Relaxed structures: P63/mcm Zr5Si3(0001) on Cmcm NiB(111)

2 cells of Zr5Si3(0001) on 7 of NiB(111), with [11-20] along [31-4]; the film is strained by +5.0% and −4.9% in the plane and +0.0% along its normal. The learned potential PET-MAD placed the film on the substrate, for up to three pairs of terminations. DFT then relaxed up to 6 Å on each side of the interface, with the rest of the substrate held and the rest of the film rigid, and the same atoms of each slab alone.

The interface (84 B, 84 Ni, 30 Si and 50 Zr atoms), relaxed in r2SCAN+rVV10:
248
Lattice="-1.7795 8.0137 0 -12.8678 -4.0068 0 0 0 38.4" pbc="T T F"
B -12.13 -2.386 6.868
B -8.199 -2.386 6.868
B -11.054 1.621 6.868
B -7.123 1.621 6.868
B -3.193 1.621 6.868
B -6.048 5.628 6.868
B -2.117 5.628 6.868
Ni -12.058 -0.322 7.046
Ni -8.127 -0.322 7.046
Ni -4.197 -0.322 7.046
Ni -10.982 3.685 7.046
Ni -7.052 3.685 7.046
Ni -3.121 3.685 7.046
Ni -2.045 7.692 7.046
B -10.08 0.248 7.314
B -6.149 0.248 7.314
B -2.218 0.248 7.314
B -12.935 4.255 7.314
B -9.004 4.255 7.314
B -5.073 4.255 7.314
B -1.143 4.255 7.314
Ni -10.104 -1.917 7.353
Ni -6.173 -1.917 7.353
Ni -12.959 2.09 7.353
Ni -9.028 2.09 7.353
Ni -5.097 2.09 7.353
Ni -1.166 2.09 7.353
Ni -4.021 6.097 7.353
B -10.996 -0.583 8.749
B -7.065 -0.583 8.749
B -3.134 -0.583 8.749
B -13.851 3.424 8.749
B -9.92 3.424 8.749
B -5.989 3.424 8.749
B -2.059 3.424 8.749
Ni -12.065 -2.475 8.987
Ni -8.134 -2.475 8.987
Ni -10.99 1.531 8.987
Ni -7.059 1.531 8.987
Ni -3.128 1.531 8.987
Ni -5.983 5.538 8.987
Ni -2.052 5.538 8.987
Ni -12.969 -0.075 9.386
Ni -9.039 -0.075 9.386
Ni -5.108 -0.075 9.386
Ni -1.177 -0.074 9.386
Ni -11.894 3.932 9.386
Ni -7.963 3.932 9.386
Ni -4.032 3.932 9.386
B -10.075 -1.937 9.496
B -12.931 2.07 9.496
B -9 2.07 9.496
B -5.069 2.07 9.496
B -1.138 2.07 9.496
B -7.924 6.076 9.496
B -3.993 6.077 9.496
B -11.009 -2.782 10.785
B -13.864 1.225 10.785
B -9.934 1.225 10.785
B -6.003 1.225 10.785
B -2.072 1.225 10.785
B -8.858 5.232 10.785
B -4.927 5.232 10.785
Ni -10.999 -0.646 10.921
Ni -7.068 -0.646 10.921
Ni -3.138 -0.646 10.921
Ni -13.854 3.361 10.921
Ni -9.923 3.361 10.921
Ni -5.993 3.361 10.921
Ni -2.062 3.361 10.921
Ni -12.947 -2.272 11.345
Ni -9.016 -2.272 11.345
Ni -11.871 1.735 11.345
Ni -7.94 1.735 11.345
Ni -4.01 1.735 11.345
Ni -6.865 5.742 11.345
Ni -2.934 5.742 11.345
B -12.943 -0.125 11.502
B -9.012 -0.125 11.502
B -5.081 -0.125 11.502
B -1.151 -0.125 11.502
B -11.867 3.882 11.502
B -7.936 3.881 11.502
B -4.006 3.881 11.502
B -9.938 -0.969 12.772
B -6.007 -0.969 12.772
B -12.793 3.037 12.772
B -8.862 3.038 12.772
B -4.931 3.037 12.772
B -1.001 3.038 12.772
B -3.856 7.044 12.772
Ni -11.009 -2.829 12.929
Ni -13.864 1.177 12.929
Ni -9.934 1.177 12.929
Ni -6.003 1.177 12.929
Ni -2.072 1.177 12.929
Ni -8.858 5.184 12.929
Ni -4.927 5.184 12.929
Ni -11.867 -0.477 13.33
Ni -7.95 -0.457 13.326
Ni -10.789 3.535 13.331
Ni -6.874 3.558 13.349
Ni -1.871 7.558 13.316
Ni -4.003 -0.458 13.351
Ni -2.935 3.563 13.357
B -12.951 -2.308 13.495
B -8.997 -2.318 13.489
B -11.854 1.675 13.471
B -7.95 1.694 13.479
B -4.001 1.698 13.501
B -6.851 5.692 13.517
B -2.944 5.703 13.519
B -12.788 0.82 14.703
B -1.024 0.847 14.739
B -11.692 4.819 14.71
B -8.891 0.838 14.75
B -4.926 0.839 14.768
Ni -12.769 2.968 14.842
B -7.8 4.862 14.81
B -3.871 4.862 14.824
Ni -9.947 -1.048 14.94
Ni -6 -1.03 14.888
Ni -8.878 2.988 14.944
Ni -4.921 2.995 14.907
Ni -1.011 2.991 14.958
Ni -3.866 6.995 14.959
Ni -11.902 -2.647 15.308
Ni -10.8 1.376 15.317
Ni -6.879 1.371 15.257
Ni -2.958 1.381 15.341
Ni -1.902 5.381 15.341
Ni -9.7 5.378 15.36
Ni -5.801 5.358 15.417
B -11.864 -0.533 15.492
B -7.994 -0.52 15.46
B -4.008 -0.517 15.532
B -10.792 3.47 15.541
B -6.927 3.525 15.52
B -1.867 7.518 15.455
B -2.959 3.539 15.581
Ni -12.762 0.816 16.716
Ni -11.686 4.858 16.727
B -4.933 -1.331 16.832
Ni -1.022 0.887 16.847
B -2.759 6.754 16.837
B -8.904 -1.362 16.9
B -12.836 -1.336 16.871
Ni -8.926 0.78 16.874
Ni -4.872 0.814 16.897
B -7.822 2.638 16.851
B -3.837 2.698 16.862
B -11.673 2.628 17.018
Ni -13.549 3.219 17.13
Ni -7.803 4.838 17.121
Ni -3.827 4.881 17.137
Ni -6.935 -0.694 17.165
Ni -5.855 3.239 17.202
B -6.739 1.31 17.25
Ni -10.888 -0.842 17.384
Ni -2.914 -0.754 17.411
Ni -9.724 3.221 17.413
Ni -1.852 3.313 17.385
B -11.873 -2.808 17.501
B -1.727 5.497 17.543
B -10.752 1.216 17.704
B -2.865 1.42 17.658
B -9.758 5.325 17.715
B -5.761 5.44 17.72
Si -12.2 -1.74 19.239
Si -8.1 -1.121 19.154
Zr -5.381 -0.984 19.208
Zr -12.805 1.145 19.219
Si -6.604 4.242 19.219
Zr -11.884 4.662 19.21
Zr -7.685 1.685 19.3
Zr -4.393 2.662 19.251
Si -2.546 4.729 19.292
Zr -2.194 7.592 19.25
Si -3.033 0.361 19.483
Si -10.373 2.351 19.493
Zr -9.028 4.551 20.219
Zr -10.29 -0.178 20.314
Zr -4.713 5.821 20.306
Zr -1.652 2.476 20.415
Zr -12 -2.769 21.945
Si -9.344 -2.493 21.887
Zr -7.428 -0.394 21.886
Si -1.568 -0.054 21.906
Si -12.593 0.048 21.922
Si -8.891 1.971 21.869
Zr -6.445 3.276 21.904
Si -3.8 3.514 21.933
Zr -1.879 5.631 21.943
Si -7.054 6.046 21.887
Zr -4.282 0.702 21.982
Zr -11.602 2.714 21.983
Zr -8.986 4.477 23.244
Zr -10.226 -0.148 23.264
Zr -1.659 2.47 23.291
Zr -4.699 5.862 23.268
Si -12.159 -1.733 24.694
Si -8.086 -1.198 24.692
Zr -5.473 -0.919 24.692
Si -3.061 0.368 24.69
Zr -12.797 1.084 24.692
Zr -7.674 1.63 24.691
Si -10.385 2.372 24.69
Zr -4.503 2.704 24.691
Si -6.615 4.277 24.694
Zr -11.827 4.707 24.691
Si -2.542 4.812 24.692
Zr -2.13 7.641 24.691
Zr -10.223 -0.151 26.081
Zr -1.662 2.463 26.079
Zr -8.986 4.467 26.079
Zr -4.678 5.859 26.081
Zr -11.956 -2.762 27.461
Si -9.336 -2.501 27.473
Zr -7.387 -0.401 27.462
Si -1.497 -0.058 27.453
Si -12.59 0.034 27.47
Zr -4.212 0.682 27.475
Si -8.82 1.945 27.453
Zr -11.535 2.686 27.475
Zr -6.412 3.248 27.461
Si -3.792 3.509 27.473
Zr -1.843 5.609 27.462
Si -7.046 6.045 27.47
Zr -10.216 -0.15 28.872
Zr -1.652 2.46 28.872
Zr -8.976 4.464 28.872
Zr -4.672 5.86 28.872
Zr -7.666 1.631 30.041
Zr -2.122 7.641 30.041
Zr -5.461 -0.887 30.105
Zr -12.785 1.116 30.105
Zr -4.51 2.676 30.102
Zr -11.833 4.679 30.102
Si -12.164 -1.678 30.333
Si -8.117 -1.24 30.328
Si -2.996 0.353 30.292
Si -10.319 2.356 30.292
Si -6.62 4.333 30.333
Si -2.573 4.77 30.328
Zr -10.245 -0.14 31.609
Zr -1.685 2.478 31.61
Zr -9.009 4.482 31.61
Zr -4.701 5.871 31.609

The strained slab of P63/mcm Zr5Si3(0001) alone (30 Si and 50 Zr atoms), relaxed in r2SCAN+rVV10:
80
Lattice="-1.7795 8.0137 0 -12.8678 -4.0068 0 0 0 25.6" pbc="T T F"
Si -12.149 -1.842 6.534
Si -6.605 4.169 6.534
Si -8.04 -1.129 6.556
Zr -5.436 -0.969 6.638
Zr -12.76 1.035 6.638
Zr -4.434 2.71 6.637
Zr -11.758 4.713 6.637
Si -2.496 4.881 6.556
Si -3.085 0.367 6.719
Zr -7.696 1.624 6.724
Si -10.409 2.37 6.719
Zr -2.152 7.635 6.724
Zr -10.251 -0.204 7.744
Zr -1.64 2.503 7.742
Zr -8.963 4.507 7.742
Zr -4.707 5.807 7.744
Zr -11.981 -2.772 9.331
Si -9.331 -2.51 9.278
Zr -7.405 -0.391 9.334
Si -1.542 -0.057 9.28
Si -12.588 0.03 9.283
Zr -4.242 0.687 9.344
Si -8.866 1.946 9.28
Zr -11.566 2.691 9.344
Zr -6.436 3.239 9.331
Si -3.787 3.5 9.278
Zr -1.861 5.619 9.334
Si -7.043 6.04 9.283
Zr -10.224 -0.163 10.688
Zr -1.654 2.458 10.688
Zr -8.978 4.462 10.688
Zr -4.68 5.847 10.688
Si -12.156 -1.745 12.099
Si -8.082 -1.21 12.098
Zr -5.47 -0.93 12.098
Si -3.058 0.357 12.096
Zr -12.793 1.073 12.098
Zr -7.671 1.619 12.097
Si -10.381 2.36 12.096
Zr -4.5 2.692 12.096
Si -6.612 4.265 12.099
Zr -11.823 4.696 12.096
Si -2.538 4.801 12.098
Zr -2.127 7.629 12.097
Zr -10.219 -0.163 13.487
Zr -1.659 2.452 13.485
Zr -8.982 4.455 13.485
Zr -4.675 5.848 13.487
Zr -11.953 -2.773 14.866
Si -9.333 -2.512 14.878
Zr -7.384 -0.412 14.868
Si -1.493 -0.07 14.858
Si -12.586 0.023 14.876
Zr -4.208 0.671 14.881
Si -8.817 1.934 14.858
Zr -11.532 2.674 14.881
Zr -6.409 3.237 14.866
Si -3.788 3.498 14.878
Zr -1.84 5.598 14.868
Si -7.042 6.033 14.876
Zr -10.212 -0.161 16.277
Zr -1.648 2.449 16.277
Zr -8.972 4.452 16.277
Zr -4.668 5.849 16.277
Zr -7.663 1.619 17.446
Zr -2.118 7.63 17.446
Zr -5.458 -0.898 17.511
Zr -12.782 1.105 17.511
Zr -4.506 2.664 17.508
Zr -11.83 4.668 17.508
Si -12.16 -1.689 17.739
Si -8.113 -1.252 17.734
Si -2.992 0.342 17.698
Si -10.316 2.345 17.698
Si -6.616 4.321 17.739
Si -2.569 4.758 17.734
Zr -10.242 -0.151 19.015
Zr -1.682 2.467 19.016
Zr -9.005 4.471 19.016
Zr -4.698 5.859 19.015

The interface (84 B, 84 Ni, 30 Si and 50 Zr atoms), relaxed in r2SCAN+rVV10:
248
Lattice="-1.7795 8.0137 0 -12.8678 -4.0068 0 0 0 38.4" pbc="T T F"
B -12.13 -2.386 7.027
B -8.199 -2.386 7.027
B -11.054 1.621 7.027
B -7.123 1.621 7.027
B -3.193 1.621 7.027
B -6.048 5.628 7.027
B -2.117 5.628 7.027
Ni -12.058 -0.322 7.206
Ni -8.127 -0.322 7.206
Ni -4.197 -0.322 7.206
Ni -10.982 3.685 7.206
Ni -7.052 3.685 7.206
Ni -3.121 3.685 7.206
Ni -2.045 7.692 7.206
Ni -10.104 -1.917 7.513
Ni -6.173 -1.917 7.513
B -10.08 0.248 7.474
B -6.149 0.248 7.474
B -2.218 0.248 7.474
Ni -12.959 2.09 7.513
Ni -9.028 2.09 7.513
Ni -5.097 2.09 7.513
Ni -1.166 2.09 7.513
B -12.935 4.255 7.474
B -9.004 4.255 7.474
B -5.073 4.255 7.474
B -1.143 4.255 7.474
Ni -4.021 6.097 7.513
B -10.996 -0.583 8.909
B -7.065 -0.583 8.909
B -3.134 -0.583 8.909
B -13.851 3.424 8.909
B -9.92 3.424 8.909
B -5.989 3.424 8.909
B -2.059 3.424 8.909
Ni -12.065 -2.475 9.146
Ni -8.134 -2.475 9.146
Ni -10.99 1.531 9.146
Ni -7.059 1.531 9.146
Ni -3.128 1.531 9.146
Ni -5.983 5.538 9.146
Ni -2.052 5.538 9.146
Ni -12.969 -0.075 9.545
Ni -9.039 -0.075 9.545
Ni -5.108 -0.075 9.545
Ni -1.177 -0.074 9.545
Ni -11.894 3.932 9.545
Ni -7.963 3.932 9.545
Ni -4.032 3.932 9.545
B -10.075 -1.937 9.656
B -12.931 2.07 9.656
B -9 2.07 9.656
B -5.069 2.07 9.656
B -1.138 2.07 9.656
B -7.924 6.076 9.656
B -3.993 6.077 9.656
B -11.009 -2.782 10.945
B -13.864 1.225 10.945
B -9.934 1.225 10.945
B -6.003 1.225 10.945
B -2.072 1.225 10.945
B -8.858 5.232 10.945
B -4.927 5.232 10.945
Ni -10.999 -0.646 11.08
Ni -7.068 -0.646 11.08
Ni -3.138 -0.646 11.08
Ni -13.854 3.361 11.08
Ni -9.923 3.361 11.08
Ni -5.993 3.361 11.08
Ni -2.062 3.361 11.08
Ni -12.947 -2.272 11.504
Ni -9.016 -2.272 11.504
Ni -11.871 1.735 11.504
Ni -7.94 1.735 11.504
Ni -4.01 1.735 11.504
Ni -6.865 5.742 11.504
Ni -2.934 5.742 11.504
B -12.943 -0.125 11.661
B -9.012 -0.125 11.661
B -5.081 -0.125 11.661
B -1.151 -0.125 11.661
B -11.867 3.882 11.661
B -7.936 3.881 11.661
B -4.006 3.881 11.661
B -9.938 -0.969 12.931
B -6.007 -0.969 12.931
B -12.793 3.037 12.931
B -8.862 3.038 12.931
B -4.931 3.037 12.931
B -1.001 3.038 12.931
B -3.856 7.044 12.931
Ni -11.009 -2.829 13.088
Ni -13.864 1.177 13.088
Ni -9.934 1.177 13.088
Ni -6.003 1.177 13.088
Ni -2.072 1.177 13.088
Ni -8.858 5.184 13.088
Ni -4.927 5.184 13.088
Ni -11.859 -0.453 13.491
Ni -7.959 -0.45 13.499
Ni -4.004 -0.448 13.488
Ni -10.816 3.552 13.501
Ni -6.853 3.557 13.509
Ni -2.969 3.56 13.488
Ni -1.855 7.544 13.516
B -12.916 -2.335 13.618
B -6.852 5.691 13.645
B -9.012 -2.31 13.677
B -11.861 1.697 13.707
B -7.941 1.689 13.66
B -4.01 1.71 13.661
B -2.946 5.692 13.658
B -12.802 0.836 14.922
B -1.01 0.846 14.868
B -8.914 0.871 14.947
B -4.932 0.855 14.921
Ni -1.042 2.955 14.95
B -11.734 4.872 14.947
Ni -5.987 -1.027 15.001
Ni -8.858 2.995 15.025
B -7.792 4.849 14.95
B -3.848 4.829 14.965
Ni -9.943 -1.001 15.123
Ni -12.811 2.972 15.124
Ni -4.904 3 15.145
Ni -3.837 7.001 15.057
Ni -11.829 -2.619 15.436
Ni -6.877 1.343 15.471
Ni -2.968 1.385 15.497
Ni -9.757 5.411 15.533
Ni -5.766 5.351 15.488
Ni -1.913 5.402 15.493
B -11.821 -0.562 15.614
B -8.004 -0.476 15.635
B -3.98 -0.485 15.643
Ni -10.866 1.412 15.632
B -10.926 3.542 15.712
B -6.821 3.509 15.675
B -1.874 7.555 15.738
B -2.88 3.505 15.815
Ni -13.145 0.234 16.779
Ni -0.901 1.18 16.819
B -4.876 -1.366 16.865
B -7.681 2.649 16.906
Ni -8.848 0.916 17.075
Ni -4.926 0.882 17.058
B -3.868 2.694 17.149
Ni -7.699 4.864 17.059
B -8.89 -1.233 17.156
Ni -6.896 -0.799 17.233
Ni -9.718 3.521 17.243
Ni -3.885 4.791 17.179
B -2.771 6.701 17.188
Ni -9.95 -2.969 17.26
B -11.635 2.858 17.302
Ni -2.896 -0.758 17.395
Ni -10.892 -0.632 17.527
Ni -13.689 3.437 17.517
Ni -5.79 3.247 17.599
B -1.89 5.238 17.589
B -2.971 1.303 17.719
B -11.843 -2.51 17.803
B -6.838 1.214 17.893
B -5.785 5.338 17.864
B -9.581 5.442 18.016
B -10.436 1.738 18.102
Ni -2.026 3.199 18.053
B -12.854 -1.217 18.319
Zr -12.706 1.215 18.926
Zr -5.199 -0.884 19.093
Zr -1.08 0.649 19.116
Zr -8.267 2.849 19.104
Zr -8.317 -0.446 19.587
Zr -11.055 3.91 19.785
Zr -2.809 5.562 19.889
Zr -3.745 1.996 19.996
Si -10.354 1.176 20.322
Si -1.253 3.2 20.343
Zr -11.443 -1.571 20.405
Si -6.361 1.542 20.397
Zr -5.871 4.486 20.406
Si -13.647 3.551 20.54
Si -8.682 5.26 20.492
Si -3.046 -0.791 20.715
Zr -12.731 1.259 21.743
Zr -5.545 -0.69 21.793
Zr -1.092 0.751 21.82
Zr -8.486 2.693 21.797
Zr -8.069 -2.45 23.141
Si -3.529 0.869 23.063
Zr -2.503 3.55 23.099
Si -7.106 4.81 23.149
Si -2.025 6.359 23.082
Si -12.623 -1.195 23.179
Zr -10.214 0.077 23.18
Si -7.598 0.395 23.214
Zr -5.642 2.475 23.177
Si -10.856 2.885 23.157
Zr -12.953 4.477 23.207
Zr -4.666 6.09 23.245
Zr -5.472 -0.682 24.551
Zr -1.168 0.704 24.552
Zr -12.796 1.321 24.551
Zr -8.492 2.707 24.552
Zr -11.486 -1.518 25.938
Si -3.103 -0.875 25.941
Zr -8.315 -0.444 25.938
Si -10.427 1.129 25.941
Si -6.353 1.664 25.939
Zr -3.74 1.943 25.939
Si -1.329 3.23 25.937
Si -13.677 3.667 25.939
Zr -11.064 3.947 25.939
Zr -5.942 4.493 25.938
Si -8.652 5.234 25.937
Zr -2.77 5.566 25.938
Zr -5.48 -0.679 27.343
Zr -1.175 0.706 27.344
Zr -12.803 1.325 27.343
Zr -8.499 2.709 27.344
Zr -8.069 -2.45 28.656
Zr -10.247 0.104 28.681
Si -7.613 0.349 28.749
Si -3.536 0.912 28.742
Zr -5.68 2.47 28.68
Si -10.86 2.916 28.742
Zr -2.525 3.56 28.656
Zr -13.004 4.473 28.68
Zr -4.703 6.114 28.681
Si -2.068 6.359 28.749
Si -12.679 -1.191 28.769
Si -7.135 4.82 28.769
Zr -5.455 -0.625 30.27
Zr -1.198 0.652 30.271
Zr -12.778 1.379 30.27
Zr -8.522 2.656 30.271
Si -1.3 3.225 31.246
Si -8.623 5.229 31.246
Zr -11.435 -1.533 31.295
Zr -5.891 4.478 31.295
Zr -8.293 -0.482 31.378
Si -6.309 1.742 31.432
Zr -3.707 1.976 31.379
Si -13.633 3.745 31.432
Zr -11.031 3.979 31.379
Zr -2.748 5.529 31.378
Si -10.421 1.031 31.451
Si -4.876 7.041 31.451

The strained slab of P63/mcm Zr5Si3(0001) alone (30 Si and 50 Zr atoms), relaxed in r2SCAN+rVV10:
80
Lattice="-1.7795 8.0137 0 -12.8678 -4.0068 0 0 0 25.6" pbc="T T F"
Zr -5.496 -0.591 6.542
Zr -1.21 0.664 6.541
Zr -12.819 1.412 6.542
Zr -8.533 2.667 6.541
Si -1.269 3.228 7.719
Si -8.593 5.232 7.719
Si -3.113 -0.837 7.834
Si -10.437 1.167 7.834
Si -6.382 1.664 7.851
Si -13.705 3.667 7.85
Zr -8.295 -0.443 8.084
Zr -3.717 1.933 8.089
Zr -11.04 3.937 8.089
Zr -2.75 5.567 8.084
Zr -11.465 -1.497 8.173
Zr -5.921 4.513 8.173
Zr -5.477 -0.692 9.301
Zr -1.161 0.754 9.304
Zr -12.801 1.311 9.301
Zr -8.485 2.757 9.304
Zr -8.039 -2.443 10.716
Zr -10.234 0.149 10.728
Si -7.606 0.377 10.718
Si -3.535 0.926 10.73
Zr -5.67 2.475 10.736
Si -10.859 2.929 10.73
Zr -2.495 3.567 10.716
Zr -12.993 4.479 10.736
Zr -4.689 6.159 10.728
Si -2.062 6.388 10.718
Si -12.628 -1.184 10.769
Si -7.084 4.826 10.769
Zr -5.468 -0.665 12.117
Zr -1.164 0.721 12.118
Zr -12.792 1.339 12.117
Zr -8.488 2.724 12.118
Zr -11.482 -1.5 13.504
Si -3.099 -0.857 13.507
Zr -8.31 -0.427 13.504
Si -10.423 1.146 13.507
Si -6.349 1.681 13.506
Zr -3.736 1.96 13.505
Si -1.324 3.248 13.503
Si -13.673 3.685 13.506
Zr -11.06 3.964 13.505
Zr -5.938 4.51 13.504
Si -8.648 5.251 13.503
Zr -2.766 5.583 13.504
Zr -5.476 -0.661 14.91
Zr -1.171 0.723 14.91
Zr -12.799 1.342 14.91
Zr -8.495 2.727 14.91
Zr -8.065 -2.433 16.222
Zr -10.243 0.121 16.247
Zr -5.676 2.487 16.246
Zr -2.52 3.577 16.222
Zr -12.999 4.491 16.246
Zr -4.699 6.132 16.247
Si -12.675 -1.173 16.335
Si -7.608 0.366 16.315
Si -3.532 0.93 16.308
Si -10.856 2.933 16.308
Si -7.13 4.837 16.335
Si -2.064 6.376 16.315
Zr -5.451 -0.607 17.836
Zr -1.194 0.67 17.837
Zr -12.774 1.396 17.836
Zr -8.518 2.673 17.837
Si -1.296 3.243 18.812
Si -8.619 5.246 18.812
Zr -11.431 -1.515 18.861
Zr -8.288 -0.464 18.944
Zr -3.703 1.994 18.945
Zr -11.027 3.997 18.945
Zr -5.887 4.495 18.861
Zr -2.744 5.546 18.944
Si -3.093 -0.955 19.017
Si -10.416 1.048 19.017
Si -6.305 1.759 18.998
Si -13.629 3.763 18.998

The interface (84 B, 84 Ni, 30 Si and 50 Zr atoms), relaxed in r2SCAN+rVV10:
248
Lattice="-1.7795 8.0137 0 -12.8678 -4.0068 0 0 0 38.4" pbc="T T F"
B -12.13 -2.386 6.561
B -8.199 -2.386 6.561
B -11.054 1.621 6.561
B -7.123 1.621 6.561
B -3.193 1.621 6.561
B -6.048 5.628 6.561
B -2.117 5.628 6.561
Ni -12.058 -0.322 6.739
Ni -8.127 -0.322 6.739
Ni -4.197 -0.322 6.739
Ni -10.982 3.685 6.739
Ni -7.052 3.685 6.739
Ni -3.121 3.685 6.739
Ni -2.045 7.692 6.739
Ni -10.104 -1.917 7.046
Ni -6.173 -1.917 7.046
B -10.08 0.248 7.007
B -6.149 0.248 7.007
B -2.218 0.248 7.007
Ni -12.959 2.09 7.046
Ni -9.028 2.09 7.046
Ni -5.097 2.09 7.046
Ni -1.166 2.09 7.046
B -12.935 4.255 7.007
B -9.004 4.255 7.007
B -5.073 4.255 7.007
B -1.143 4.255 7.007
Ni -4.021 6.097 7.046
B -10.996 -0.583 8.442
B -7.065 -0.583 8.442
B -3.134 -0.583 8.442
B -13.851 3.424 8.442
B -9.92 3.424 8.442
B -5.989 3.424 8.442
B -2.059 3.424 8.442
Ni -12.065 -2.475 8.68
Ni -8.134 -2.475 8.68
Ni -10.99 1.531 8.68
Ni -7.059 1.531 8.68
Ni -3.128 1.531 8.68
Ni -5.983 5.538 8.68
Ni -2.052 5.538 8.68
Ni -12.969 -0.075 9.079
Ni -9.039 -0.075 9.079
Ni -5.108 -0.075 9.079
Ni -1.177 -0.074 9.079
Ni -11.894 3.932 9.079
Ni -7.963 3.932 9.079
Ni -4.032 3.932 9.079
B -10.075 -1.937 9.189
B -12.931 2.07 9.189
B -9 2.07 9.189
B -5.069 2.07 9.189
B -1.138 2.07 9.189
B -7.924 6.076 9.189
B -3.993 6.077 9.189
B -11.009 -2.782 10.478
B -13.864 1.225 10.478
B -9.934 1.225 10.478
B -6.003 1.225 10.478
B -2.072 1.225 10.478
B -8.858 5.232 10.478
B -4.927 5.232 10.478
Ni -10.999 -0.646 10.613
Ni -7.068 -0.646 10.613
Ni -3.138 -0.646 10.613
Ni -13.854 3.361 10.613
Ni -9.923 3.361 10.613
Ni -5.993 3.361 10.613
Ni -2.062 3.361 10.613
Ni -12.947 -2.272 11.038
Ni -9.016 -2.272 11.038
Ni -11.871 1.735 11.038
Ni -7.94 1.735 11.038
Ni -4.01 1.735 11.038
Ni -6.865 5.742 11.038
Ni -2.934 5.742 11.038
B -12.943 -0.125 11.195
B -9.012 -0.125 11.195
B -5.081 -0.125 11.195
B -1.151 -0.125 11.195
B -11.867 3.882 11.195
B -7.936 3.881 11.195
B -4.006 3.881 11.195
B -9.938 -0.969 12.464
B -6.007 -0.969 12.464
B -12.793 3.037 12.464
B -8.862 3.038 12.464
B -4.931 3.037 12.464
B -1.001 3.038 12.464
B -3.856 7.044 12.464
Ni -11.009 -2.829 12.621
Ni -13.864 1.177 12.621
Ni -9.934 1.177 12.621
Ni -6.003 1.177 12.621
Ni -2.072 1.177 12.621
Ni -8.858 5.184 12.621
Ni -4.927 5.184 12.621
Ni -11.87 -0.489 13.01
Ni -7.96 -0.445 13.005
Ni -3.999 -0.45 13.017
Ni -6.869 3.543 13.037
Ni -2.93 3.547 13.043
Ni -10.797 3.553 13.075
Ni -1.86 7.557 13.057
B -12.957 -2.32 13.203
B -9.02 -2.318 13.218
B -11.845 1.708 13.171
B -7.936 1.706 13.209
B -4.007 1.691 13.176
B -6.852 5.684 13.171
B -2.95 5.701 13.174
B -12.788 0.799 14.307
B -7.8 4.835 14.447
Ni -6 -1.024 14.511
B -4.929 0.84 14.465
B -0.999 0.84 14.494
B -8.906 0.887 14.454
B -11.726 4.848 14.51
B -3.859 4.828 14.465
Ni -9.986 -1.024 14.644
Ni -4.915 2.965 14.591
Ni -3.862 7.001 14.631
Ni -12.784 3.003 14.663
Ni -8.848 3.009 14.666
Ni -1.001 2.975 14.662
Ni -11.878 -2.642 15.042
Ni -10.768 1.433 15.029
Ni -2.928 1.367 15.012
Ni -5.788 5.314 14.983
Ni -1.933 5.391 14.95
B -8.078 -0.476 15.105
Ni -6.893 1.377 15.058
Ni -9.753 5.393 15.056
B -11.876 -0.538 15.228
B -3.979 -0.505 15.167
B -6.861 3.472 15.204
B -10.806 3.517 15.33
B -2.926 3.497 15.263
B -1.885 7.507 15.278
Ni -12.816 0.937 16.208
B -4.878 -1.395 16.326
Ni -7.74 4.832 16.528
B -8.883 -1.254 16.624
Ni -4.875 0.803 16.613
B -3.855 2.638 16.558
Ni -3.879 4.788 16.615
B -2.825 6.661 16.602
B -12.812 -1.299 16.701
Ni -6.973 -0.602 16.657
Ni -1.036 0.744 16.718
Ni -8.882 0.964 16.704
B -7.747 2.673 16.688
Ni -11.673 4.871 16.682
B -11.688 2.699 16.812
Ni -5.764 3.185 16.907
B -11.813 -2.707 17.08
Ni -2.984 -0.881 17.112
B -2.936 1.236 17.109
Ni -9.653 3.385 17.075
B -1.876 5.288 17.061
Ni -10.805 -0.786 17.16
Ni -1.908 3.12 17.168
Ni -13.673 3.26 17.154
B -10.734 1.334 17.259
B -5.815 5.227 17.375
B -9.587 5.522 17.373
B -6.809 1.328 17.549
Zr -5.601 -1.224 18.453
Zr -12.874 0.807 18.473
Zr -7.244 3.604 19.137
Zr -8.324 -0.16 19.215
Zr -2.714 6.072 19.226
Zr -12.8 -2.329 19.252
Zr -3.129 0.599 19.521
Zr -10.463 2.483 19.548
Si -9.398 5.141 19.498
Si -5.906 1.258 19.611
Si -2.07 3.298 19.585
Si -5.323 5.711 19.582
Si -13.159 3.273 19.657
Si -10.912 -0.353 19.82
Zr -9.973 -2.678 20.743
Zr -4.486 3.38 20.691
Zr -5.732 -1.241 21.016
Zr -13.065 0.805 21.03
Si -12.12 -1.587 22.183
Si -6.602 4.399 22.224
Si -8.126 -1.056 22.277
Si -4.344 0.899 22.265
Zr -7.085 1.603 22.256
Zr -1.915 2.171 22.276
Si -11.667 2.889 22.302
Zr -14.395 3.627 22.27
Zr -9.252 4.151 22.262
Si -2.588 4.969 22.283
Zr -4.686 6.549 22.308
Zr -10.206 0.544 22.375
Zr -10.036 -2.627 23.647
Zr -4.49 3.381 23.631
Zr -5.744 -1.233 23.685
Zr -13.069 0.767 23.7
Zr -12.879 -2.392 25.065
Si -10.918 -0.284 25.066
Zr -8.305 -0.005 25.066
Zr -3.183 0.541 25.065
Si -5.893 1.283 25.064
Zr -10.507 2.545 25.065
Si -2.124 3.188 25.067
Si -13.217 3.286 25.064
Zr -7.335 3.618 25.065
Si -9.447 5.191 25.067
Si -5.374 5.726 25.066
Zr -2.761 6.006 25.066
Zr -10.039 -2.632 26.453
Zr -5.731 -1.24 26.455
Zr -13.055 0.763 26.455
Zr -4.494 3.378 26.453
Si -8.12 -1.048 27.838
Zr -10.231 0.525 27.813
Zr -7.063 1.604 27.822
Zr -14.386 3.608 27.822
Si -2.576 4.962 27.838
Zr -4.687 6.536 27.813
Si -12.151 -1.609 27.874
Si -4.34 0.884 27.865
Zr -1.926 2.183 27.85
Si -11.664 2.887 27.865
Zr -9.25 4.186 27.85
Si -6.607 4.401 27.874
Zr -5.737 -1.248 29.183
Zr -13.061 0.755 29.183
Zr -10.005 -2.588 29.416
Zr -4.461 3.422 29.416
Zr -3.126 0.557 30.396
Zr -10.45 2.561 30.396
Zr -12.856 -2.401 30.487
Zr -8.281 0.061 30.451
Si -5.83 1.222 30.508
Si -13.154 3.225 30.508
Zr -7.312 3.609 30.487
Zr -2.736 6.072 30.451
Si -10.947 -0.215 30.643
Si -5.403 5.795 30.643
Si -2.061 3.26 30.722
Si -9.385 5.264 30.722
Zr -5.725 -1.153 31.923
Zr -13.049 0.851 31.923
